Relaxed point defects in ZnSnP2 (I-42d)

Each is one defect in a periodic cell, named by the atoms that it adds and removes. Nearby atoms may have rearranged, and its site needn't be the most stable one. Unless it was free, the lattice is the bulk crystal's, which may come from another functional.

One P vacancy (P23Sn12Zn12, charge -3), loosely relaxed in r2SCAN:
47
Lattice="2.8252 -8.4756 -5.6624 2.8252 8.4756 -5.6624 8.4756 -2.8252 5.6624" pbc="T T T"
Zn 5.674 -2.821 -8.47
Zn 5.621 2.926 -8.288
P 4.266 -4.141 -7.122
P 7.105 -1.516 -7.116
P 4.261 1.46 -7.058
Zn 2.861 -2.863 -5.705
Zn 8.476 -2.813 -5.679
Sn 5.708 -0.084 -5.662
Zn 2.85 2.836 -5.669
Zn 3.108 -8.399 -5.467
Sn 5.37 -5.87 -5.514
P 7.17 -4.273 -4.343
P 12.886 -4.223 -4.277
P 9.821 -1.403 -4.279
P 7.203 1.414 -4.267
P 4.162 4.25 -4.271
P 4.123 -1.436 -4.241
Sn 4.935 -8.108 -3.226
Sn 5.715 -2.872 -2.894
Sn 11.312 -2.854 -2.872
Zn 8.499 -0.01 -2.852
Zn 8.375 -5.693 -2.842
Zn 2.864 0.004 -2.816
Sn 5.652 2.812 -2.828
P 6.981 -7.102 -1.549
P 9.879 -4.389 -1.449
P 4.338 -4.342 -1.36
P 1.439 -1.281 -1.381
P 7.054 -1.3 -1.423
P 4.216 1.342 -1.408
P 9.908 1.307 -1.429
P 7.086 4.35 -1.423
P 10.018 -10.096 -1.34
Sn 8.518 -8.446 -0.11
Zn 5.801 -5.736 -0.05
Sn 2.91 -2.757 0.037
Sn 8.489 -2.836 -0.023
Zn 5.574 -0.025 -0.014
Sn 8.48 2.819 0.03
P 10.082 -7.113 1.434
P 6.95 -4.23 1.422
P 10.021 -1.416 1.403
P 6.915 1.365 1.398
P 4.184 -1.213 1.526
Sn 8.547 -5.64 2.832
Zn 5.632 -2.724 2.847
Sn 8.466 -0.008 2.841

One P vacancy (P23Sn12Zn12, charge -1), loosely relaxed in r2SCAN:
47
Lattice="2.8252 -8.4756 -5.6624 2.8252 8.4756 -5.6624 8.4756 -2.8252 5.6624" pbc="T T T"
Zn 5.728 -2.805 -8.471
Zn 5.49 3.018 -8.257
P 4.295 -4.077 -7.128
P 7.141 -1.571 -7.035
P 4.268 1.461 -7.046
Zn 2.878 -2.822 -5.732
Sn 11.269 -0.009 -5.672
Zn 2.862 2.827 -5.659
Zn 8.447 -2.931 -5.631
Sn 5.721 -0.078 -5.644
Sn 5.328 -5.865 -5.549
P 7.1 -4.352 -4.296
P 9.764 -1.453 -4.251
P 4.159 4.242 -4.257
P 12.882 -4.228 -4.249
P 4.126 -1.431 -4.245
P 7.204 1.416 -4.244
Sn 5.336 -8.246 -2.932
Sn 5.706 -2.853 -2.879
Zn 8.446 -5.651 -2.848
Sn 11.31 -2.833 -2.847
Zn 2.908 0.046 -2.84
Zn 8.494 -0.007 -2.841
Sn 5.655 2.811 -2.809
P 9.903 -9.935 -1.46
P 7.075 -6.989 -1.444
P 9.882 -4.359 -1.434
P 4.306 -4.343 -1.382
P 1.494 -1.298 -1.435
P 7.062 -1.291 -1.421
P 4.221 1.348 -1.388
P 9.936 1.295 -1.436
P 7.098 4.356 -1.419
Zn 11.123 5.471 -0.257
Zn 5.733 -5.698 -0.006
Sn 8.493 -2.807 -0.013
Zn 5.604 -0.008 -0.027
Sn 8.501 2.814 -0.015
Sn 2.9 -2.794 0.059
P 10.057 -7.083 1.38
P 6.957 -4.215 1.42
P 10.028 -1.402 1.413
P 6.943 1.416 1.377
P 4.298 -1.304 1.489
Sn 8.521 -5.638 2.805
Zn 5.625 -2.775 2.807
Sn 8.525 0.084 2.801

One P vacancy (P23Sn12Zn12, charge -2, atomic moments summing to 0.5 μB), relaxed in r2SCAN:
47
Lattice="2.8252 -8.4756 -5.6624 2.8252 8.4756 -5.6624 8.4756 -2.8252 5.6624" pbc="T T T"
Zn 5.691 -2.809 -8.47
Zn 5.466 3.03 -8.266
P 4.272 -4.114 -7.133
P 7.126 -1.561 -7.062
P 4.254 1.463 -7.046
Zn 2.864 -2.841 -5.734
Sn 5.719 -0.075 -5.656
Zn 2.849 2.838 -5.658
Zn 2.992 -8.409 -5.6
Zn 8.464 -2.884 -5.644
Sn 5.311 -5.894 -5.539
P 7.118 -4.327 -4.329
P 12.918 -4.193 -4.265
P 4.122 -1.435 -4.26
P 9.784 -1.433 -4.257
P 4.161 4.249 -4.259
P 7.198 1.416 -4.244
Sn 5.205 -8.261 -3.09
Zn 8.399 -5.676 -2.855
Sn 5.708 -2.863 -2.901
Sn 11.317 -2.848 -2.865
Zn 2.893 0.023 -2.838
Zn 8.497 -0.006 -2.838
Sn 5.65 2.815 -2.803
P 7.008 -7.049 -1.51
P 9.872 -4.375 -1.455
P 9.973 -10.037 -1.387
P 4.308 -4.353 -1.398
P 1.478 -1.265 -1.39
P 7.057 -1.302 -1.426
P 4.212 1.338 -1.394
P 9.925 1.314 -1.429
P 7.099 4.354 -1.414
Sn 8.461 -8.486 -0.076
Zn 5.742 -5.721 -0.03
Sn 2.907 -2.787 0.037
Sn 8.492 -2.824 -0.02
Zn 5.599 -0.016 -0.025
Sn 8.51 2.835 0.022
P 10.033 -7.077 1.379
P 6.95 -4.229 1.409
P 10.019 -1.408 1.409
P 6.929 1.397 1.386
P 4.286 -1.307 1.495
Sn 8.533 -5.613 2.831
Zn 5.652 -2.775 2.832
Sn 8.479 0.033 2.821

One Zn vacancy (P24Sn12Zn11, charge -2), relaxed in r2SCAN:
47
Lattice="2.8252 -8.4756 -5.6624 2.8252 8.4756 -5.6624 8.4756 -2.8252 5.6624" pbc="T T T"
Zn 5.599 -2.782 -8.551
P 4.239 -4.127 -7.098
P 7.059 -1.522 -7.1
P 4.237 1.513 -7.085
Zn 8.478 -2.815 -5.678
Sn 5.647 -0.01 -5.662
Sn 5.588 -5.686 -5.624
P 4.027 -7.196 -4.368
P 7.173 -4.236 -4.263
P 12.92 -4.114 -4.344
P 4.126 4.244 -4.253
P 4.102 -1.416 -4.235
P 9.782 -1.42 -4.247
P 7.179 1.414 -4.239
Sn 5.62 -8.427 -2.882
Zn 2.877 -5.722 -2.892
Sn 11.334 -2.876 -2.868
Zn 8.471 -5.653 -2.84
Sn 5.649 -2.837 -2.837
Zn 2.765 -0.047 -2.775
Zn 8.496 -0.002 -2.832
Sn 5.645 2.836 -2.82
P 7.065 -6.953 -1.412
P 4.239 -4.376 -1.425
P 9.88 -4.353 -1.411
P 7.065 -1.302 -1.414
P 4.218 1.303 -1.414
P 9.887 1.31 -1.412
P 7.081 4.351 -1.406
P 9.996 -10.08 -1.309
P 1.323 -1.245 -1.308
Sn 8.509 -8.522 -0.051
Zn 11.3 -5.673 -0.009
Zn 5.67 -5.644 0.004
Sn 2.812 -2.795 -0.043
Sn 8.478 -2.826 0.019
Zn 5.64 0.004 -0.002
Zn 11.303 -0.001 -0.007
Sn 8.531 2.868 0.055
P 10.006 -7.09 1.41
P 6.959 -4.247 1.445
P 4.363 -1.42 1.43
P 10.001 -1.403 1.435
P 6.95 1.418 1.402
Sn 8.545 -5.636 2.864
Zn 5.705 -2.776 2.886
Sn 8.417 -0.029 2.866

One Zn vacancy (P24Sn12Zn11, charge -1, atomic moments summing to 0.5 μB), loosely relaxed in r2SCAN:
47
Lattice="2.8252 -8.4756 -5.6624 2.8252 8.4756 -5.6624 8.4756 -2.8252 5.6624" pbc="T T T"
Zn 5.593 -2.764 -8.529
P 4.241 -4.124 -7.084
P 7.057 -1.521 -7.084
P 4.235 1.515 -7.084
Zn 8.479 -2.82 -5.674
Sn 5.644 -0.004 -5.658
Sn 11.326 -0.041 -5.674
Zn 2.83 2.83 -5.67
Zn 8.483 2.82 -5.659
Sn 5.598 -5.683 -5.621
Sn 5.649 5.661 -5.634
P 4.029 -7.22 -4.393
P 7.174 -4.238 -4.253
P 12.915 -4.114 -4.346
P 4.106 -1.431 -4.238
P 9.776 -1.426 -4.239
P 7.174 1.415 -4.238
P 4.109 4.242 -4.234
Sn 5.612 -8.427 -2.86
Zn 2.868 -5.737 -2.884
Sn 11.333 -2.873 -2.862
Zn 8.476 -5.653 -2.837
Sn 5.655 -2.836 -2.827
Zn 2.816 0.01 -2.82
Zn 8.492 0 -2.833
Sn 5.65 2.836 -2.816
Sn 11.317 2.824 -2.807
P 9.951 -10.065 -1.363
P 7.072 -6.951 -1.411
P 4.22 -4.376 -1.433
P 9.883 -4.358 -1.414
P 1.416 -1.275 -1.394
P 7.069 -1.3 -1.414
P 4.23 1.309 -1.405
P 9.876 1.303 -1.402
P 7.076 4.349 -1.404
Zn 11.294 -5.671 -0.008
Sn 8.481 -2.828 0.007
Zn 5.656 0.007 -0.007
Sn 8.521 2.868 0.06
P 10.019 -7.083 1.425
P 6.945 -4.247 1.42
P 4.371 -1.393 1.438
P 10 -1.396 1.42
P 6.945 1.416 1.409
Zn 5.681 -2.809 2.864
Sn 8.44 -0.013 2.857

One Sn vacancy (P24Sn11Zn12, charge -4), loosely relaxed in r2SCAN:
47
Lattice="2.8252 -8.4756 -5.6624 2.8252 8.4756 -5.6624 8.4756 -2.8252 5.6624" pbc="T T T"
Zn 5.657 -0.01 -11.304
Zn 5.782 -2.759 -8.41
Sn 8.392 -0.108 -8.406
Zn 5.543 2.751 -8.398
P 4.249 -4.11 -7.064
P 6.923 -1.367 -6.906
P 4.37 1.376 -6.898
Zn 8.391 -2.766 -5.755
Zn 2.906 2.786 -5.757
Sn 5.662 -5.666 -5.655
Sn 5.662 5.611 -5.66
Zn 2.889 -2.726 -5.578
Sn 11.272 0.006 -5.645
Zn 8.398 2.709 -5.583
P 4.298 -1.259 -4.416
P 6.985 1.245 -4.423
P 9.748 -1.43 -4.254
P 4.127 -7.071 -4.219
P 7.162 -4.216 -4.238
P 12.833 -4.226 -4.196
P 4.119 4.225 -4.231
Sn 5.522 -2.764 -2.917
Zn 2.911 -0.103 -2.923
Zn 8.398 0.097 -2.944
Sn 5.758 2.751 -2.937
Zn 8.47 -5.63 -2.832
Zn 8.466 5.636 -2.844
Sn 11.374 -2.692 -2.749
P 7.058 -1.314 -1.464
P 4.245 1.311 -1.45
P 9.886 -9.997 -1.417
P 7.053 -6.959 -1.436
P 4.248 -4.386 -1.411
P 9.91 -4.339 -1.43
P 1.431 -1.298 -1.417
P 9.869 1.299 -1.422
P 7.044 4.358 -1.406
Sn 8.469 -2.822 -0.027
Zn 5.654 -0.01 -0.047
Sn 8.493 2.866 0.006
P 10.024 -7.058 1.411
P 6.94 -4.261 1.395
P 4.353 -1.4 1.405
P 10.021 -1.418 1.405
P 6.954 1.409 1.406
Sn 8.48 -5.658 2.827
Sn 8.509 0.002 2.829

One Sn vacancy (P24Sn11Zn12, charge -3, atomic moments summing to 0.5 μB), loosely relaxed in r2SCAN:
47
Lattice="2.8252 -8.4756 -5.6624 2.8252 8.4756 -5.6624 8.4756 -2.8252 5.6624" pbc="T T T"
Zn 5.687 -2.799 -8.456
Sn 8.425 -0.042 -8.449
Zn 5.599 2.787 -8.433
P 4.228 -4.122 -7.057
P 6.964 -1.45 -7.027
P 4.379 1.413 -6.968
Sn 5.671 -5.658 -5.664
Zn 8.406 -2.764 -5.682
Sn 11.287 0.005 -5.651
Zn 2.901 2.769 -5.696
Sn 5.657 5.617 -5.66
Zn 2.879 -2.736 -5.57
Zn 8.405 2.731 -5.571
P 4.285 -1.287 -4.4
P 7.003 1.273 -4.403
P 4.123 -7.059 -4.244
P 7.161 -4.219 -4.23
P 12.822 -4.224 -4.229
P 9.76 -1.406 -4.234
P 4.128 4.222 -4.223
Sn 5.534 -2.765 -2.904
Zn 2.913 -0.094 -2.918
Zn 8.397 0.1 -2.92
Sn 5.749 2.752 -2.915
Zn 8.473 -5.634 -2.828
Sn 11.356 -2.735 -2.768
Sn 11.306 2.821 -2.827
Zn 8.466 5.634 -2.835
P 7.05 -1.304 -1.452
P 9.887 -10.001 -1.422
P 7.056 -6.945 -1.413
P 4.256 -4.372 -1.399
P 9.904 -4.347 -1.419
P 1.438 -1.3 -1.42
P 4.246 1.306 -1.445
P 9.887 1.279 -1.413
P 7.025 4.374 -1.401
Sn 8.461 -2.822 -0.027
Zn 0.011 -0.007 -0.001
Zn 5.648 -0.008 -0.033
Sn 8.481 2.852 -0.002
P 10.017 -7.059 1.419
P 6.942 -4.256 1.407
P 4.35 -1.409 1.418
P 10.012 -1.43 1.413
P 6.948 1.411 1.407
Sn 8.499 0 2.824

One interstitial P atom (P25Sn12Zn12, charge +1), loosely relaxed in r2SCAN:
49
Lattice="2.8252 -8.4756 -5.6624 2.8252 8.4756 -5.6624 8.4756 -2.8252 5.6624" pbc="T T T"
Zn 5.696 -2.901 -8.454
Sn 8.497 -0.099 -8.45
Zn 5.698 2.908 -8.282
P 4.263 -4.131 -7.052
P 7.069 -1.58 -7.037
P 4.293 1.518 -7.024
Sn 5.757 -5.598 -5.694
Zn 8.51 -2.853 -5.655
Zn 2.856 -2.806 -5.668
Sn 11.098 0.082 -5.671
Zn 2.864 2.828 -5.654
Sn 5.694 -0.014 -5.622
P 4.23 -7.029 -4.294
P 12.829 -4.384 -4.199
P 7.237 -4.221 -4.216
P 4.146 -1.417 -4.229
P 9.741 -1.442 -4.225
P 7.243 1.407 -4.234
P 4.164 4.216 -4.23
Sn 11.398 -2.786 -2.878
Zn 8.557 -5.622 -2.828
Sn 5.708 -2.791 -2.825
Zn 2.893 0.042 -2.844
Zn 8.508 0.003 -2.797
Sn 5.707 2.808 -2.83
Zn 8.5 5.571 -2.792
P 7.011 -6.865 -1.492
P 1.524 -1.326 -1.456
P 9.91 -9.946 -1.401
P 4.324 -4.299 -1.361
P 9.958 -4.323 -1.426
P 7.103 -1.279 -1.386
P 4.295 1.286 -1.404
P 9.941 1.285 -1.412
P 7.097 4.325 -1.38
Zn 5.68 -5.625 0.034
Sn 8.528 -2.82 -0.003
Zn 5.672 -0.025 0.021
Sn 8.48 2.747 0.002
Zn 11.309 5.267 -0.035
Sn 2.878 -2.828 0.051
P 10.734 -9.388 0.692
P 10.058 -7.097 1.367
P 6.995 -4.216 1.437
P 10.052 -1.41 1.419
P 6.943 1.381 1.432
P 4.432 -1.436 1.482
Sn 8.516 -5.659 2.817
Sn 8.531 0.016 2.805

One interstitial P atom (P25Sn12Zn12, charge +3), loosely relaxed in r2SCAN:
49
Lattice="2.8252 -8.4756 -5.6624 2.8252 8.4756 -5.6624 8.4756 -2.8252 5.6624" pbc="T T T"
Zn 5.713 -2.773 -8.539
Sn 8.481 -0.084 -8.442
Zn 5.63 2.812 -8.358
P 4.166 -4.308 -7.01
P 7.039 -1.567 -7.024
P 4.224 1.495 -7.045
Zn 8.481 -2.855 -5.65
Zn 2.832 2.832 -5.678
Sn 5.878 -5.72 -5.645
Zn 2.82 -2.696 -5.647
Sn 5.654 0.001 -5.625
Sn 11.055 0.015 -5.62
Zn 8.436 2.832 -5.648
Sn 5.637 5.632 -5.629
Zn 2.838 8.304 -5.625
P 4.106 -7.025 -4.306
P 12.788 -4.278 -4.209
P 7.223 -4.227 -4.194
P 9.687 -1.464 -4.184
P 4.138 -1.422 -4.219
P 7.2 1.408 -4.238
P 4.097 4.206 -4.221
Zn 8.409 5.573 -2.878
Zn 8.493 -5.688 -2.829
Sn 5.639 -2.845 -2.809
Sn 11.291 -2.832 -2.81
Zn 2.833 -0.012 -2.841
Zn 8.439 0.005 -2.803
Sn 5.684 2.822 -2.843
Sn 11.253 2.876 -2.781
P 6.995 -6.903 -1.453
P 4.306 1.228 -1.468
P 4.223 -4.357 -1.386
P 9.873 -4.389 -1.438
P 1.449 -1.294 -1.417
P 7.066 -1.327 -1.416
P 9.891 1.272 -1.42
P 7.067 4.366 -1.395
P 9.949 -9.872 -1.321
P 11.29 -8.479 -0.004
Sn 8.476 -2.854 -0.035
Zn 5.671 -0.052 -0.031
Sn 8.477 2.812 -0.028
P 10.003 -7.138 1.363
P 6.948 -4.23 1.412
P 10.052 -1.476 1.355
P 4.372 -1.406 1.43
P 6.901 1.419 1.356
Sn 8.47 -0.038 2.583

One interstitial P atom (P25Sn12Zn12, charge -1), loosely relaxed in r2SCAN:
49
Lattice="2.8252 -8.4756 -5.6624 2.8252 8.4756 -5.6624 8.4756 -2.8252 5.6624" pbc="T T T"
Zn 5.673 -2.837 -8.497
P 7.062 -1.486 -7.098
P 4.246 1.569 -7.075
P 4.31 -4.13 -7.037
Sn 5.735 -5.681 -5.684
Zn 8.497 -2.762 -5.701
Sn 5.667 0.04 -5.662
Zn 2.846 2.796 -5.582
Zn 2.905 8.423 -5.627
P 4.169 -7.059 -4.261
P 7.277 -4.271 -4.296
P 4.187 -1.517 -4.337
P 4.145 4.261 -4.267
P 12.86 -4.206 -4.197
P 9.794 -1.387 -4.235
P 7.221 1.438 -4.242
Sn 5.685 -2.925 -2.957
Sn 5.697 -8.473 -2.856
Zn 2.84 -5.656 -2.862
Zn 2.905 -0.29 -2.855
Sn 5.681 2.872 -2.856
Sn 11.31 -2.809 -2.804
Zn 8.438 -0.021 -2.807
Zn 8.483 -5.634 -2.744
Sn 11.165 2.674 -2.721
P 4.151 1.295 -1.611
P 7.061 4.581 -1.602
P 4.265 -4.386 -1.453
P 6.992 -1.389 -1.524
P 9.952 -10.081 -1.363
P 7.103 -6.979 -1.395
P 9.883 -4.333 -1.406
P 1.407 -1.38 -1.43
P 9.604 1.161 -1.071
Zn 5.512 -0.008 -0.244
Sn 8.38 3.134 -0.059
Sn 8.555 -8.493 0.012
Zn 11.27 -5.677 -0.048
Zn 5.694 -5.628 -0.014
Sn 2.87 -2.834 -0.026
Sn 8.471 -2.752 0.032
P 7.885 0.174 0.857
P 6.545 1.871 0.999
P 4.398 -1.347 1.328
P 10.013 -7.043 1.437
P 6.994 -4.245 1.407
P 10.264 -1.651 1.449
Zn 5.757 -2.715 2.686
Sn 8.826 -0.282 3.007

One interstitial P atom (P25Sn12Zn12, charge -3), loosely relaxed in r2SCAN:
49
Lattice="2.8252 -8.4756 -5.6624 2.8252 8.4756 -5.6624 8.4756 -2.8252 5.6624" pbc="T T T"
Zn 5.606 -2.874 -8.437
P 4.274 1.62 -7.23
P 7.05 -1.516 -7.082
P 4.277 -4.027 -6.866
Sn 5.612 0.074 -5.752
Zn 8.486 -2.831 -5.669
Sn 5.657 5.607 -5.682
Sn 5.798 -5.537 -5.555
Sn 11.278 0.025 -5.61
Zn 14.023 -2.884 -5.529
P 4.171 -7.041 -4.272
P 3.819 -1.013 -4.345
P 7.205 1.484 -4.338
P 4.076 4.233 -4.256
P 12.756 -4.312 -4.173
P 9.736 -1.385 -4.228
P 7.403 -4.307 -4.138
Sn 5.615 -2.719 -3.14
Zn 8.643 -5.823 -2.855
Zn 2.893 -5.578 -2.907
Sn 5.649 2.836 -2.882
Sn 5.664 -8.471 -2.841
Sn 11.255 -2.829 -2.809
Zn 8.408 0.047 -2.849
Zn 2.415 0.36 -2.401
P 6.987 -1.314 -1.557
P 9.804 -4.365 -1.479
P 4.289 -4.271 -1.5
P 9.866 1.332 -1.46
P 7.05 4.446 -1.53
P 7.09 -6.939 -1.426
P 4.227 1.386 -1.421
P 9.774 -10.059 -1.272
P 1.313 -1.354 -1.301
Zn 5.613 -0.001 -0.181
Zn 5.692 -5.534 -0.076
Sn 8.397 2.886 -0.081
Zn 11.258 -5.489 -0.03
Sn 8.523 -2.6 0.007
Zn 11.249 -0.015 0.01
P 10.803 -2.167 0.993
P 8.655 -0.064 1.15
P 6.948 1.329 1.217
P 4.354 -1.367 1.34
P 10.016 -6.976 1.388
P 6.985 -4.12 1.355
Sn 8.433 -5.605 2.786
Zn 5.669 -2.741 2.763
Sn 9.086 -0.57 3.489

One interstitial P atom (P25Sn12Zn12, charge +2, atomic moments summing to 0.5 μB), loosely relaxed in r2SCAN:
49
Lattice="2.8252 -8.4756 -5.6624 2.8252 8.4756 -5.6624 8.4756 -2.8252 5.6624" pbc="T T T"
Zn 5.719 -2.87 -8.488
Sn 8.475 -0.094 -8.447
Zn 5.734 2.912 -8.243
P 4.277 -4.089 -7.082
P 7.064 -1.569 -7.038
P 4.285 1.52 -7.026
Sn 5.747 -5.569 -5.73
Zn 8.51 -2.853 -5.665
Zn 2.873 -2.799 -5.689
Sn 11.04 0.105 -5.722
Zn 2.88 8.049 -5.747
Sn 5.692 -0.005 -5.619
Zn 2.872 2.825 -5.635
P 4.198 -7.013 -4.317
P 12.835 -4.352 -4.211
P 7.225 -4.219 -4.228
P 4.144 -1.418 -4.236
P 9.737 -1.434 -4.233
P 7.238 1.41 -4.228
P 4.174 4.221 -4.231
Sn 11.376 -2.788 -2.867
Zn 2.908 0.041 -2.851
Zn 8.557 -5.612 -2.848
Sn 5.719 -2.772 -2.833
Zn 8.5 0 -2.803
Sn 5.704 2.81 -2.824
Sn 11.348 2.764 -2.824
Zn 8.506 5.553 -2.792
P 6.977 -6.828 -1.528
P 1.565 -1.374 -1.49
P 4.348 -4.278 -1.357
P 9.944 -4.328 -1.424
P 7.107 -1.277 -1.38
P 4.288 1.287 -1.397
P 9.939 1.255 -1.401
P 7.102 4.323 -1.375
P 9.918 -9.913 -1.337
Sn 8.533 -2.815 0.004
Zn 5.683 -0.011 0.018
Sn 8.49 2.748 0
Zn 5.674 -5.621 0.051
Sn 2.902 -2.834 0.068
P 10.586 -9.526 0.864
P 10.057 -7.146 1.305
P 7.027 -4.24 1.446
P 10.054 -1.411 1.437
P 6.954 1.385 1.439
P 4.441 -1.414 1.488
Sn 8.549 0.034 2.82

One interstitial P atom (P25Sn12Zn12, charge -2, atomic moments summing to 0.6 μB), loosely relaxed in r2SCAN:
49
Lattice="2.8252 -8.4756 -5.6624 2.8252 8.4756 -5.6624 8.4756 -2.8252 5.6624" pbc="T T T"
Sn 8.476 -0.005 -8.491
Zn 5.613 -2.87 -8.44
P 4.283 1.628 -7.243
P 7.034 -1.517 -7.062
P 4.293 -4.055 -6.874
Sn 5.613 0.106 -5.752
Zn 8.482 -2.822 -5.661
Sn 5.666 5.619 -5.671
Sn 11.295 0.027 -5.616
Sn 5.795 -5.548 -5.532
Zn 14.034 -2.892 -5.524
P 3.773 -1.009 -4.406
P 4.167 -7.049 -4.27
P 7.196 1.474 -4.307
P 4.083 4.241 -4.25
P 12.762 -4.307 -4.168
P 9.748 -1.379 -4.235
P 7.358 -4.262 -4.126
Sn 5.595 -2.699 -3.064
Zn 8.599 -5.811 -2.86
Zn 2.904 -5.573 -2.912
Sn 5.649 2.848 -2.872
Sn 11.261 -2.819 -2.82
Zn 8.432 0.046 -2.843
Zn 2.462 0.328 -2.443
P 9.8 -4.367 -1.506
P 4.288 -4.285 -1.479
P 7.012 -1.302 -1.533
P 7.045 4.446 -1.511
P 7.083 -6.95 -1.425
P 9.88 1.333 -1.446
P 4.229 1.387 -1.405
P 9.807 -10.067 -1.277
P 1.326 -1.341 -1.306
Zn 5.613 -0.001 -0.156
Zn 5.684 -5.567 -0.059
Zn 11.222 -5.527 -0.059
Sn 8.412 2.897 -0.079
Sn 8.496 -2.682 -0.01
Zn 11.301 0.001 -0.015
P 10.778 -2.157 0.946
P 8.654 -0.031 1.095
P 6.951 1.349 1.226
P 10.021 -6.982 1.391
P 6.966 -4.147 1.373
P 4.358 -1.366 1.364
Sn 8.443 -5.609 2.791
Zn 5.667 -2.75 2.776
Sn 9.062 -0.542 3.418

One interstitial Sn atom (P24Sn13Zn12, charge +4), loosely relaxed in r2SCAN:
49
Lattice="2.8252 -8.4756 -5.6624 2.8252 8.4756 -5.6624 8.4756 -2.8252 5.6624" pbc="T T T"
Zn 5.672 -2.784 -8.456
Sn 8.458 -0.019 -8.488
P 4.246 1.572 -7.064
P 4.332 -4.127 -7.048
P 7.041 -1.494 -7.047
Zn 2.847 -2.897 -5.704
Zn 8.438 -2.75 -5.654
Sn 5.641 0.029 -5.662
Zn 8.464 2.764 -5.694
Zn 3.012 2.926 -5.654
Zn 2.848 -8.429 -5.633
Sn 5.676 -5.705 -5.643
Sn 11.286 -0.002 -5.642
P 7.198 -4.238 -4.293
P 4.067 -1.415 -4.326
P 4.138 -7.065 -4.229
P 9.776 -1.419 -4.23
P 7.139 1.45 -4.245
P 4.138 4.311 -4.19
P 12.911 -4.125 -4.141
Sn 5.493 -2.961 -3.005
Zn 8.475 0.035 -2.995
Zn 2.856 -5.67 -2.825
Zn 8.318 -5.587 -2.763
Sn 11.308 -2.769 -2.79
Sn 5.669 2.879 -2.825
Zn 2.952 -0.128 -2.74
P 9.953 -4.467 -1.496
P 7.004 -1.5 -1.455
P 4.26 1.314 -1.455
P 9.841 -10.057 -1.359
P 7.054 -6.987 -1.413
P 4.23 -4.373 -1.392
P 1.402 -1.268 -1.391
P 9.928 1.515 -1.386
P 7.008 4.472 -1.422
Zn 5.47 -0.091 -0.051
Sn 8.475 -0.017 -0.12
Sn 8.406 -3.16 -0.045
Sn 2.841 -2.813 0.003
Sn 8.525 3.172 0.032
P 10.067 -7.11 1.387
P 9.889 -1.456 1.367
P 7.072 1.415 1.374
P 6.866 -4.352 1.471
P 4.351 -1.435 1.454
Sn 8.641 -5.592 2.705
Zn 5.664 -2.819 2.826
Sn 8.48 -0.021 3.078

One interstitial Sn atom (P24Sn13Zn12, charge +2), loosely relaxed in r2SCAN:
49
Lattice="2.8252 -8.4756 -5.6624 2.8252 8.4756 -5.6624 8.4756 -2.8252 5.6624" pbc="T T T"
Zn 5.842 -2.655 -8.32
P 4.358 1.448 -7.192
P 4.219 -4.186 -7.05
P 7.173 -1.412 -6.978
Zn 2.964 2.669 -5.892
Sn 5.688 -5.675 -5.651
Zn 2.825 -2.814 -5.664
Zn 8.452 -2.801 -5.588
Sn 5.665 0.018 -5.612
Sn 11.25 0.016 -5.585
Zn 2.875 8.441 -5.616
P 12.78 -4.244 -4.284
P 4.13 -1.431 -4.255
P 4.201 4.27 -4.315
P 4.13 -7.06 -4.245
P 7.201 -4.258 -4.233
P 9.747 -1.412 -4.189
P 7.202 1.438 -4.235
Zn 2.881 -5.606 -2.871
Sn 5.607 2.773 -2.858
Sn 5.702 -8.406 -2.829
Zn 8.51 -5.662 -2.831
Sn 5.668 -2.835 -2.84
Sn 11.276 -2.849 -2.826
Zn 2.85 -0.031 -2.843
Zn 8.424 -0.023 -2.824
P 6.863 4.493 -1.552
P 9.823 1.351 -1.472
P 7.102 -6.913 -1.392
P 4.259 -4.355 -1.421
P 9.893 -4.368 -1.406
P 1.418 -1.271 -1.422
P 7.049 -1.302 -1.409
P 4.232 1.267 -1.425
P 9.721 -10.178 -1.236
Sn 8.25 2.999 -0.204
Sn 2.905 -2.751 -0.061
Zn 5.662 -5.636 -0.006
Sn 8.45 -2.848 -0.025
Zn 5.668 0.012 -0.017
P 10.019 -7.056 1.423
P 6.933 -4.233 1.42
P 9.977 -1.452 1.435
P 4.377 -1.355 1.411
P 6.97 1.381 1.423
Sn 10.024 1.402 1.424
Sn 8.499 -5.62 2.812
Zn 5.61 -2.828 2.769
Sn 8.269 -0.235 3.029

One interstitial Sn atom (P24Sn13Zn12, charge +3, atomic moments summing to 0.6 μB), loosely relaxed in r2SCAN:
49
Lattice="2.8252 -8.4756 -5.6624 2.8252 8.4756 -5.6624 8.4756 -2.8252 5.6624" pbc="T T T"
Zn 5.874 -2.683 -8.333
P 4.336 1.454 -7.188
P 4.214 -4.202 -7.079
P 7.147 -1.398 -6.984
Zn 2.964 2.684 -5.87
Sn 5.695 -5.687 -5.652
Zn 8.43 -2.793 -5.589
Sn 5.652 0.029 -5.595
Sn 11.238 0.023 -5.581
Zn 2.886 8.442 -5.627
P 12.77 -4.274 -4.311
P 4.132 -1.44 -4.253
P 4.208 4.27 -4.316
P 4.121 -7.056 -4.249
P 7.204 -4.264 -4.24
P 9.749 -1.425 -4.193
P 7.221 1.44 -4.237
Zn 2.876 -5.602 -2.867
Sn 5.612 2.758 -2.86
Sn 5.696 -8.404 -2.839
Zn 8.51 -5.664 -2.833
Sn 11.264 -2.865 -2.818
Sn 5.671 -2.848 -2.84
Zn 2.872 -0.027 -2.835
Zn 8.432 -0.038 -2.821
P 6.843 4.504 -1.562
P 7.097 -6.917 -1.4
P 4.257 -4.359 -1.417
P 9.884 -4.375 -1.399
P 1.42 -1.261 -1.432
P 7.05 -1.306 -1.414
P 4.251 1.261 -1.412
P 9.808 1.376 -1.447
P 9.705 -10.181 -1.225
Sn 8.235 3.022 -0.225
Sn 2.913 -2.737 -0.075
Zn 5.673 -5.629 -0.011
Zn 11.295 -5.63 0
Sn 8.449 -2.838 -0.03
Zn 5.688 0.005 -0.009
P 10.021 -7.06 1.419
P 6.941 -4.231 1.426
P 4.38 -1.352 1.415
P 7.009 1.386 1.424
Sn 10.018 1.41 1.428
P 9.97 -1.432 1.469
Sn 8.512 -5.616 2.81
Zn 5.613 -2.828 2.766
Sn 8.263 -0.249 3.047
